Relaxed structures from a DFT study of these cases:
- tricarbonyl(1,3-cyclohexadiene)ruthenium adsorbed on a full inhibitor layer of butylphosphonic acid (bound by BuPO3H2 → PC4H10O3* + ½ H2; 5.6 per nm²) on bare TiN(100)
- the reaction [C4H10O3P]* + Ru(chd)(CO)3 → [C4H10O3P]Ru(chd)(CO)2* + CO (Ru(chd)(CO)3 = tricarbonyl(1,3-cyclohexadiene)ruthenium) at a full inhibitor layer of butylphosphonic acid (bound by BuPO3H2 → PC4H10O3* + ½ H2; 5.6 per nm²) on bare TiN(100)
- the reaction Ru(chd)(CO)3 → Ru(chd)(CO)2* + CO* (Ru(chd)(CO)3 = tricarbonyl(1,3-cyclohexadiene)ruthenium) at a full inhibitor layer of butylphosphonic acid (bound by BuPO3H2 → PC4H10O3* + ½ H2; 5.6 per nm²) on bare TiN(100)
- the reaction Ru(chd)(CO)3 → C9H7O3Ru* + H* (by C-H scission, on the surface's metal atoms; Ru(chd)(CO)3 = tricarbonyl(1,3-cyclohexadiene)ruthenium) at a full inhibitor layer of butylphosphonic acid (bound by BuPO3H2 → PC4H10O3* + ½ H2; 5.6 per nm²) on bare TiN(100)
- tricarbonyl(1,3-cyclohexadiene)ruthenium adsorbed on a full inhibitor layer of butylphosphonic acid (bound by BuPO3H2 → PC4H10O3* + ½ H2; 5.6 per nm²), less one molecule per cell, on bare TiN(100)
- the reaction Ru(chd)(CO)3 → C9H7O3Ru* + H* (by C-H scission, on the surface's metal atoms; Ru(chd)(CO)3 = tricarbonyl(1,3-cyclohexadiene)ruthenium) at a full inhibitor layer of butylphosphonic acid (bound by BuPO3H2 → PC4H10O3* + ½ H2; 5.6 per nm²), less one molecule per cell, on bare TiN(100)
- the reaction Ru(chd)(CO)3 → Ru(chd)(CO)2* + CO* (Ru(chd)(CO)3 = tricarbonyl(1,3-cyclohexadiene)ruthenium) at a full inhibitor layer of butylphosphonic acid (bound by BuPO3H2 → PC4H10O3* + ½ H2; 5.6 per nm²), less one molecule per cell, on bare TiN(100)
- the reaction [C4H10O3P]* + Ru(chd)(CO)3 → [C4H10O3P]Ru(chd)(CO)2* + CO (Ru(chd)(CO)3 = tricarbonyl(1,3-cyclohexadiene)ruthenium) at a full inhibitor layer of butylphosphonic acid (bound by BuPO3H2 → PC4H10O3* + ½ H2; 5.6 per nm²), less one molecule per cell, on bare TiN(100)

They can include metastable forms and reference structures, such as a clean host or a free molecule. Learned potentials proposed many of the starting structures, and made any amorphous part.

A slab (C49H108N80O33P10RuTi80), relaxed in r2SCAN+rVV10 with the first 80 atoms held:
361
Lattice="13.3585 0 0 0 13.3585 0 0 0 32.5" pbc="T T F"
N 0 0 6
N 6.679 0 6
Ti 4.676 0.668 6
Ti 11.355 0.668 6
N 2.672 1.336 6
N 9.351 1.336 6
Ti 0.668 2.004 6
Ti 7.347 2.004 6
N 5.343 2.672 6
N 12.023 2.672 6
Ti 3.34 3.34 6
Ti 10.019 3.34 6
N 1.336 4.008 6
N 8.015 4.008 6
Ti 6.011 4.676 6
Ti 12.691 4.676 6
N 4.008 5.343 6
N 10.687 5.343 6
Ti 2.004 6.011 6
Ti 8.683 6.011 6
N 0 6.679 6
N 6.679 6.679 6
Ti 4.676 7.347 6
Ti 11.355 7.347 6
N 2.672 8.015 6
N 9.351 8.015 6
Ti 0.668 8.683 6
Ti 7.347 8.683 6
N 5.343 9.351 6
N 12.023 9.351 6
Ti 3.34 10.019 6
Ti 10.019 10.019 6
N 1.336 10.687 6
N 8.015 10.687 6
Ti 6.011 11.355 6
Ti 12.691 11.355 6
N 4.008 12.023 6
N 10.687 12.023 6
Ti 2.004 12.691 6
Ti 8.683 12.691 6
Ti 0 0 8.112
Ti 6.679 0 8.112
N 4.676 0.668 8.112
N 11.355 0.668 8.112
Ti 2.672 1.336 8.112
Ti 9.351 1.336 8.112
N 0.668 2.004 8.112
N 7.347 2.004 8.112
Ti 5.343 2.672 8.112
Ti 12.023 2.672 8.112
N 3.34 3.34 8.112
N 10.019 3.34 8.112
Ti 1.336 4.008 8.112
Ti 8.015 4.008 8.112
N 6.011 4.676 8.112
N 12.691 4.676 8.112
Ti 4.008 5.343 8.112
Ti 10.687 5.343 8.112
N 2.004 6.011 8.112
N 8.683 6.011 8.112
Ti 0 6.679 8.112
Ti 6.679 6.679 8.112
N 4.676 7.347 8.112
N 11.355 7.347 8.112
Ti 2.672 8.015 8.112
Ti 9.351 8.015 8.112
N 0.668 8.683 8.112
N 7.347 8.683 8.112
Ti 5.343 9.351 8.112
Ti 12.023 9.351 8.112
N 3.34 10.019 8.112
N 10.019 10.019 8.112
Ti 1.336 10.687 8.112
Ti 8.015 10.687 8.112
N 6.011 11.355 8.112
N 12.691 11.355 8.112
Ti 4.008 12.023 8.112
Ti 10.687 12.023 8.112
N 2.004 12.691 8.112
N 8.683 12.691 8.112
Ti 4.675 0.671 10.228
Ti 11.356 0.665 10.221
Ti 0.668 2.007 10.228
Ti 7.348 2.001 10.221
Ti 3.341 3.337 10.222
Ti 10.018 3.343 10.227
Ti 6.011 4.679 10.228
Ti 12.692 4.673 10.221
Ti 2.004 6.015 10.228
Ti 8.684 6.009 10.221
Ti 4.677 7.345 10.222
Ti 11.354 7.351 10.227
Ti 0.67 8.681 10.221
Ti 7.347 8.687 10.228
Ti 3.339 10.022 10.229
Ti 10.02 10.016 10.222
Ti 6.013 11.352 10.222
Ti 12.69 11.358 10.228
Ti 2.005 12.688 10.222
Ti 8.682 12.694 10.228
N 0.002 0.001 10.256
N 6.679 -0.001 10.255
N 2.671 1.335 10.255
N 9.353 1.337 10.255
N 5.345 2.673 10.256
N 12.022 2.671 10.255
N 1.338 4.009 10.256
N 8.014 4.007 10.255
N 4.007 5.343 10.255
N 10.689 5.345 10.255
N 0 6.679 10.254
N 6.681 6.681 10.256
N 2.674 8.017 10.256
N 9.35 8.015 10.255
N 5.343 9.351 10.256
N 12.025 9.353 10.256
N 1.335 10.686 10.256
N 8.017 10.688 10.256
N 4.009 12.024 10.256
N 10.686 12.022 10.255
N 4.669 0.685 12.304
N 11.361 0.651 12.283
N 0.661 2.02 12.304
N 7.353 1.987 12.284
N 3.346 3.323 12.284
N 10.012 3.356 12.303
N 6.005 4.692 12.304
N 12.697 4.659 12.282
N 1.998 6.028 12.304
N 8.689 5.995 12.284
N 4.682 7.331 12.284
N 11.348 7.364 12.302
N 0.674 8.667 12.283
N 7.34 8.7 12.305
N 3.333 10.036 12.305
N 10.025 10.002 12.284
N 6.017 11.338 12.284
N 12.684 11.371 12.305
N 2.01 12.674 12.284
N 8.676 12.707 12.304
Ti -0.001 0.002 12.36
Ti 6.684 0.001 12.376
Ti 2.677 1.337 12.376
Ti 9.35 1.338 12.358
Ti 5.343 2.674 12.359
Ti 12.029 2.672 12.374
Ti 1.336 4.01 12.359
Ti 8.02 4.008 12.375
Ti 4.013 5.344 12.375
Ti 10.686 5.346 12.357
Ti 0.007 6.681 12.371
Ti 6.679 6.682 12.361
Ti 2.672 8.018 12.36
Ti 9.356 8.016 12.377
Ti 5.349 9.352 12.377
Ti 12.022 9.354 12.36
Ti 1.341 10.687 12.378
Ti 8.015 10.689 12.36
Ti 4.007 12.025 12.36
Ti 10.692 12.024 12.376
O 11.846 2.54 14.35
O 13.183 6.557 14.344
O 0.2 0.097 14.445
O 2.494 1.206 14.352
O 9.551 1.433 14.441
O 5.544 2.772 14.445
O 7.838 3.879 14.351
O 1.539 4.105 14.445
O 3.833 5.214 14.351
O 10.887 5.443 14.437
O 6.883 6.779 14.447
O 9.175 7.887 14.353
O 2.874 8.114 14.446
O 5.167 9.222 14.354
O 12.222 9.449 14.447
O 1.158 10.555 14.355
O 8.216 10.785 14.445
O 10.51 11.894 14.352
O 4.207 12.123 14.446
O 6.501 13.231 14.352
P 1.31 0.825 15.225
P 10.661 2.16 15.221
P 6.654 3.5 15.225
P 2.649 4.833 15.225
P 11.999 6.17 15.215
P 7.992 7.506 15.228
P 3.983 8.841 15.227
P 13.332 10.174 15.229
P 9.326 11.514 15.225
P 5.317 12.851 15.226
H 8.921 0.253 15.286
H 4.917 1.592 15.29
H 0.913 2.924 15.289
H 10.259 4.259 15.284
H 6.256 5.6 15.291
H 2.248 6.933 15.289
H 11.594 8.268 15.292
H 7.588 9.604 15.293
H 3.579 10.94 15.292
H 12.931 12.273 15.293
O 4.766 0.801 15.892
O 0.759 2.133 15.891
O 10.109 3.468 15.885
O 6.104 4.808 15.892
O 2.097 6.141 15.89
O 11.446 7.473 15.889
O 7.441 8.813 15.896
O 3.43 10.149 15.894
O 12.782 11.483 15.896
O 8.773 12.822 15.889
H 11.317 0.162 16.296
H 7.314 1.503 16.302
H 3.314 2.837 16.298
H 12.668 4.168 16.258
H 8.655 5.51 16.302
H 4.646 6.845 16.299
H 0.636 8.177 16.298
H 9.984 9.519 16.306
H 5.978 10.856 16.301
H 1.971 12.188 16.3
C 11.192 1.194 16.632
C 7.188 2.536 16.636
C 3.183 3.868 16.636
C 12.539 5.194 16.61
C 8.528 6.541 16.639
C 4.516 7.876 16.638
C 0.504 9.207 16.64
C 9.858 10.552 16.639
C 5.85 11.888 16.637
C 1.843 13.219 16.637
H 0.176 5.581 16.838
H 2.838 0.25 16.861
H 12.189 1.581 16.855
H 8.185 2.924 16.856
H 4.178 4.259 16.861
H 9.525 6.93 16.86
H 5.511 8.265 16.864
H 1.499 9.597 16.868
H 10.854 10.94 16.862
H 6.845 12.277 16.861
H 10.657 4.893 17.64
H 9.318 0.885 17.67
H 5.317 2.226 17.683
H 1.306 3.555 17.666
H 6.653 6.238 17.679
H 2.636 7.569 17.671
H 11.978 8.903 17.666
H 7.979 10.254 17.673
H 3.971 11.586 17.672
H 13.322 12.917 17.67
C 10.318 1.262 17.884
C 6.318 2.604 17.892
C 2.307 3.927 17.887
C 11.667 5.237 17.863
C 7.657 6.603 17.895
C 3.64 7.933 17.891
C 12.984 9.258 17.891
C 8.981 10.624 17.889
C 4.974 11.951 17.89
C 0.967 13.282 17.889
H 0.868 0.965 18.215
H 10.208 2.307 18.197
H 6.209 3.648 18.206
H 2.199 4.968 18.21
H 11.584 6.269 18.22
H 7.558 7.644 18.222
H 3.539 8.973 18.221
H 12.889 10.296 18.23
H 8.877 11.668 18.204
H 4.875 12.992 18.215
H 12.418 3.351 18.559
H 4.406 6.075 18.644
H 0.385 7.391 18.628
H 7.1 0.764 18.677
H 3.082 2.079 18.658
H 8.427 4.748 18.654
H 9.742 8.779 18.683
H 5.739 10.096 18.652
H 1.73 11.426 18.653
H 11.095 12.782 18.677
C 10.926 0.451 19.023
C 6.933 1.792 19.026
C 2.908 3.101 19.019
C 12.263 4.362 18.957
C 8.259 5.768 19.022
C 4.24 7.095 19.015
C 0.216 8.406 19.01
C 9.579 9.807 19.029
C 5.576 11.118 19.016
C 1.566 12.449 19.017
H 13.257 4.738 19.219
H 11.916 0.854 19.263
H 7.925 2.194 19.257
H 3.895 3.502 19.271
H 9.249 6.163 19.277
H 5.231 7.488 19.266
H 1.206 8.794 19.273
H 10.572 10.201 19.272
H 6.568 11.51 19.262
H 2.558 12.841 19.266
H 10.407 3.905 19.985
H 11.717 7.924 20.031
H 5.097 1.339 20.092
H 1.06 2.622 20.052
H 6.404 5.307 20.051
H 2.391 6.622 20.053
H 7.734 9.353 20.076
H 3.731 10.653 20.062
H 13.077 11.983 20.058
H 9.084 13.348 20.076
C 11.403 4.298 20.207
C 10.063 0.431 20.277
C 6.083 1.768 20.288
C 2.039 3.06 20.268
C 7.391 5.725 20.27
C 3.375 7.048 20.266
C 12.702 8.342 20.256
C 8.714 9.793 20.281
C 4.715 11.08 20.271
C 0.703 12.411 20.269
H 11.275 5.291 20.644
H 0.546 0.058 20.67
H 9.894 1.444 20.652
H 5.93 2.777 20.681
H 1.869 4.063 20.668
H 7.245 6.725 20.686
H 3.218 8.049 20.675
H 12.545 9.337 20.681
H 8.546 10.807 20.654
H 4.559 12.085 20.673
H 11.857 3.66 20.968
H 3.839 6.439 21.047
H 13.161 7.719 21.028
H 6.556 1.17 21.071
H 2.505 2.464 21.056
H 7.85 5.112 21.05
H 9.179 9.214 21.079
H 5.183 10.478 21.053
H 1.168 11.808 21.053
H 10.533 13.21 21.075
H 9.003 3.206 22.254
O 9.708 6.985 22.432
H 11.235 2.106 22.767
O 0.25 5.035 23.132
C 10.103 6.105 23.052
C 9.368 3.118 23.271
C 12.532 4.893 23.499
C 10.61 2.505 23.556
Ru 10.73 4.631 24.096
H 7.854 4.342 24.178
C 8.724 3.729 24.399
C 11.028 2.588 24.924
H 12.045 2.27 25.134
H 7.876 2.239 25.682
C 8.676 2.988 25.718
C 10.834 5.495 25.794
C 10.024 2.321 26.026
H 9.9 1.238 26.141
H 8.402 3.687 26.51
O 10.865 5.949 26.846
H 10.427 2.684 26.973

A slab (C49H108N80O33P10RuTi80), relaxed in r2SCAN+rVV10 with the first 80 atoms held:
361
Lattice="13.3585 0 0 0 13.3585 0 0 0 32.5" pbc="T T F"
N 0 0 6
N 6.679 0 6
Ti 4.676 0.668 6
Ti 11.355 0.668 6
N 2.672 1.336 6
N 9.351 1.336 6
Ti 0.668 2.004 6
Ti 7.347 2.004 6
N 5.343 2.672 6
N 12.023 2.672 6
Ti 3.34 3.34 6
Ti 10.019 3.34 6
N 1.336 4.008 6
N 8.015 4.008 6
Ti 6.011 4.676 6
Ti 12.691 4.676 6
N 4.008 5.343 6
N 10.687 5.343 6
Ti 2.004 6.011 6
Ti 8.683 6.011 6
N 0 6.679 6
N 6.679 6.679 6
Ti 4.676 7.347 6
Ti 11.355 7.347 6
N 2.672 8.015 6
N 9.351 8.015 6
Ti 0.668 8.683 6
Ti 7.347 8.683 6
N 5.343 9.351 6
N 12.023 9.351 6
Ti 3.34 10.019 6
Ti 10.019 10.019 6
N 1.336 10.687 6
N 8.015 10.687 6
Ti 6.011 11.355 6
Ti 12.691 11.355 6
N 4.008 12.023 6
N 10.687 12.023 6
Ti 2.004 12.691 6
Ti 8.683 12.691 6
Ti 0 0 8.112
Ti 6.679 0 8.112
N 4.676 0.668 8.112
N 11.355 0.668 8.112
Ti 2.672 1.336 8.112
Ti 9.351 1.336 8.112
N 0.668 2.004 8.112
N 7.347 2.004 8.112
Ti 5.343 2.672 8.112
Ti 12.023 2.672 8.112
N 3.34 3.34 8.112
N 10.019 3.34 8.112
Ti 1.336 4.008 8.112
Ti 8.015 4.008 8.112
N 6.011 4.676 8.112
N 12.691 4.676 8.112
Ti 4.008 5.343 8.112
Ti 10.687 5.343 8.112
N 2.004 6.011 8.112
N 8.683 6.011 8.112
Ti 0 6.679 8.112
Ti 6.679 6.679 8.112
N 4.676 7.347 8.112
N 11.355 7.347 8.112
Ti 2.672 8.015 8.112
Ti 9.351 8.015 8.112
N 0.668 8.683 8.112
N 7.347 8.683 8.112
Ti 5.343 9.351 8.112
Ti 12.023 9.351 8.112
N 3.34 10.019 8.112
N 10.019 10.019 8.112
Ti 1.336 10.687 8.112
Ti 8.015 10.687 8.112
N 6.011 11.355 8.112
N 12.691 11.355 8.112
Ti 4.008 12.023 8.112
Ti 10.687 12.023 8.112
N 2.004 12.691 8.112
N 8.683 12.691 8.112
Ti 4.675 0.671 10.228
Ti 11.356 0.665 10.222
Ti 0.668 2.007 10.228
Ti 7.349 2.001 10.222
Ti 3.341 3.337 10.222
Ti 10.019 3.342 10.228
Ti 6.011 4.678 10.228
Ti 12.692 4.673 10.222
Ti 2.004 6.014 10.228
Ti 8.685 6.008 10.222
Ti 4.677 7.344 10.222
Ti 11.354 7.35 10.228
Ti 0.67 8.68 10.221
Ti 7.347 8.686 10.228
Ti 3.339 10.022 10.228
Ti 10.02 10.016 10.221
Ti 6.013 11.352 10.222
Ti 12.69 11.358 10.228
Ti 2.006 12.688 10.222
Ti 8.683 12.694 10.228
N 0.002 0.001 10.256
N 6.679 -0.001 10.255
N 2.671 1.335 10.255
N 9.353 1.337 10.257
N 5.346 2.673 10.256
N 12.022 2.671 10.255
N 1.338 4.009 10.256
N 8.015 4.006 10.255
N 4.007 5.342 10.255
N 10.689 5.344 10.256
N 0 6.678 10.255
N 6.681 6.68 10.256
N 2.674 8.016 10.255
N 9.351 8.014 10.255
N 5.343 9.35 10.255
N 12.025 9.352 10.255
N 1.336 10.686 10.255
N 8.017 10.688 10.256
N 4.01 12.024 10.256
N 10.686 12.022 10.255
N 4.669 0.684 12.305
N 11.361 0.651 12.285
N 0.661 2.02 12.304
N 7.354 1.987 12.285
N 3.346 3.323 12.284
N 10.012 3.356 12.305
N 6.005 4.691 12.305
N 12.697 4.659 12.283
N 1.997 6.027 12.304
N 8.69 5.994 12.284
N 4.682 7.33 12.284
N 11.348 7.363 12.304
N 0.675 8.666 12.283
N 7.34 8.699 12.304
N 3.333 10.035 12.304
N 10.025 10.002 12.284
N 6.018 11.338 12.284
N 12.684 11.371 12.304
N 2.01 12.674 12.284
N 8.677 12.707 12.305
Ti 0 0.002 12.36
Ti 6.685 0 12.376
Ti 2.677 1.336 12.376
Ti 9.351 1.338 12.361
Ti 5.344 2.674 12.36
Ti 12.028 2.672 12.376
Ti 1.336 4.01 12.36
Ti 8.021 4.007 12.376
Ti 4.013 5.343 12.376
Ti 10.686 5.345 12.36
Ti 0.006 6.68 12.374
Ti 6.678 6.681 12.359
Ti 2.672 8.017 12.359
Ti 9.356 8.015 12.375
Ti 5.349 9.351 12.375
Ti 12.023 9.353 12.358
Ti 1.342 10.687 12.374
Ti 8.015 10.689 12.359
Ti 4.007 12.025 12.359
Ti 10.692 12.023 12.375
O 13.182 6.551 14.349
O 0.201 0.1 14.444
O 2.495 1.208 14.352
O 9.554 1.436 14.449
O 11.846 2.547 14.353
O 5.546 2.768 14.446
O 7.84 3.878 14.353
O 1.535 4.106 14.444
O 3.831 5.212 14.353
O 10.889 5.44 14.444
O 6.877 6.775 14.444
O 9.171 7.885 14.35
O 2.873 8.112 14.443
O 5.167 9.221 14.351
O 12.226 9.451 14.441
O 1.161 10.559 14.351
O 8.215 10.784 14.444
O 10.509 11.892 14.351
O 4.208 12.118 14.444
O 6.503 13.227 14.352
P 1.311 0.826 15.225
P 10.665 2.164 15.229
P 6.656 3.496 15.226
P 2.645 4.834 15.225
P 11.997 6.173 15.222
P 7.987 7.503 15.223
P 3.983 8.838 15.224
P 13.335 10.178 15.223
P 9.326 11.509 15.224
P 5.318 12.845 15.224
H 8.927 0.25 15.293
H 4.916 1.585 15.291
H 0.906 2.925 15.291
H 10.261 4.261 15.299
H 6.25 5.593 15.293
H 2.244 6.933 15.287
H 11.598 8.274 15.279
H 7.586 9.602 15.289
H 3.579 10.936 15.29
H 12.933 12.277 15.287
O 4.766 0.793 15.892
O 0.759 2.133 15.893
O 10.114 3.47 15.901
O 6.103 4.801 15.895
O 2.094 6.143 15.889
O 11.442 7.483 15.88
O 7.435 8.81 15.89
O 3.431 10.145 15.892
O 12.781 11.486 15.888
O 8.775 12.817 15.893
H 11.335 0.167 16.288
H 7.318 1.498 16.293
H 3.301 2.838 16.304
H 12.655 4.183 16.32
H 8.655 5.507 16.291
H 4.645 6.84 16.292
H 0.635 8.182 16.3
H 9.989 9.51 16.29
H 5.982 10.847 16.292
H 1.976 12.188 16.293
C 11.202 1.195 16.635
C 7.189 2.528 16.635
C 3.173 3.871 16.639
C 12.531 5.22 16.64
C 8.523 6.537 16.632
C 4.518 7.87 16.633
C 0.51 9.215 16.634
C 9.858 10.54 16.632
C 5.852 11.877 16.633
C 1.846 13.218 16.634
H 2.841 0.25 16.858
H 12.196 1.586 16.863
H 8.184 2.916 16.865
H 4.169 4.259 16.864
H 0.171 5.611 16.853
H 9.519 6.929 16.853
H 5.515 8.258 16.854
H 1.507 9.603 16.855
H 10.854 10.929 16.858
H 6.848 12.266 16.857
H 5.298 2.24 17.65
H 9.315 0.902 17.657
H 1.291 3.574 17.67
H 10.67 4.908 17.7
H 6.654 6.214 17.678
H 2.644 7.564 17.674
H 11.997 8.902 17.679
H 7.983 10.219 17.666
H 3.977 11.558 17.669
H 13.33 12.902 17.671
C 10.326 1.238 17.887
C 6.306 2.583 17.882
C 2.295 3.938 17.889
C 11.663 5.315 17.894
C 7.655 6.591 17.889
C 3.648 7.929 17.889
C 12.997 9.285 17.889
C 8.983 10.594 17.884
C 4.977 11.934 17.885
C 0.973 13.273 17.888
H 0.866 0.954 18.217
H 10.25 2.271 18.248
H 6.222 3.619 18.227
H 2.196 4.981 18.21
H 11.53 6.369 18.165
H 7.546 7.631 18.216
H 3.549 8.97 18.217
H 12.883 10.329 18.198
H 8.872 11.634 18.209
H 4.866 12.975 18.208
H 7.046 0.703 18.609
H 8.457 4.746 18.641
H 4.418 6.073 18.645
H 9.769 8.748 18.646
H 1.753 11.422 18.644
H 11.071 12.706 18.583
H 3.052 2.085 18.661
H 0.422 7.451 18.683
H 5.76 10.089 18.655
H 12.459 3.526 18.784
C 10.906 0.354 18.987
C 6.877 1.715 18.999
C 2.891 3.11 19.021
C 8.279 5.766 19.009
C 4.253 7.094 19.012
C 0.253 8.48 19.028
C 9.591 9.768 19.012
C 5.587 11.111 19.015
C 1.581 12.442 19.012
C 12.296 4.575 19.065
H 9.266 6.174 19.246
H 11.893 0.731 19.274
H 7.864 2.096 19.285
H 3.885 3.501 19.266
H 13.29 4.992 19.255
H 5.245 7.487 19.259
H 1.244 8.884 19.26
H 10.578 10.172 19.262
H 6.576 11.514 19.261
H 2.57 12.842 19.26
H 4.987 1.255 19.961
H 7.747 9.282 20.048
H 9.032 13.228 19.973
H 1.044 2.652 20.071
H 6.46 5.258 20.087
H 2.407 6.63 20.055
H 11.774 8.03 20.089
H 3.744 10.634 20.059
H 13.098 11.96 20.054
C 10.018 0.272 20.219
C 5.974 1.644 20.223
H 10.513 4.117 20.225
C 2.029 3.081 20.275
C 11.467 4.643 20.338
C 7.44 5.707 20.276
C 3.392 7.053 20.266
C 12.757 8.463 20.286
C 8.727 9.715 20.264
C 4.725 11.07 20.269
C 0.72 12.396 20.266
H 11.241 5.677 20.61
H 0.553 0.039 20.669
H 9.872 1.265 20.651
H 5.829 2.634 20.665
H 1.872 4.088 20.669
H 7.272 6.706 20.689
H 3.238 8.056 20.673
H 12.6 9.475 20.669
H 8.561 10.716 20.671
H 4.559 12.074 20.667
H 6.395 0.993 20.993
H 7.941 5.115 21.045
H 3.856 6.445 21.046
H 9.196 9.11 21.043
H 1.19 11.795 21.048
H 10.464 12.995 20.988
H 2.494 2.483 21.062
H 13.228 7.877 21.079
H 5.195 10.473 21.054
H 12 4.192 21.176
H 8.341 2.102 21.897
O 12.271 1.731 22.153
C 11.451 2.117 22.857
H 7.087 4.007 22.86
C 8.265 2.225 22.973
H 6.174 2.559 23.22
O 9.869 5.668 23.274
H 9.031 0.181 23.354
C 7.111 3.084 23.442
C 10.021 4.575 23.582
C 8.687 1.119 23.775
Ru 10.13 2.742 24.1
C 7.217 3.388 24.943
H 7.268 4.465 25.115
C 8.779 1.386 25.164
C 8.441 2.73 25.542
C 11.439 2.895 25.48
H 6.324 3.033 25.473
H 9.176 0.654 25.856
O 12.189 3.001 26.34
H 8.655 3.003 26.571
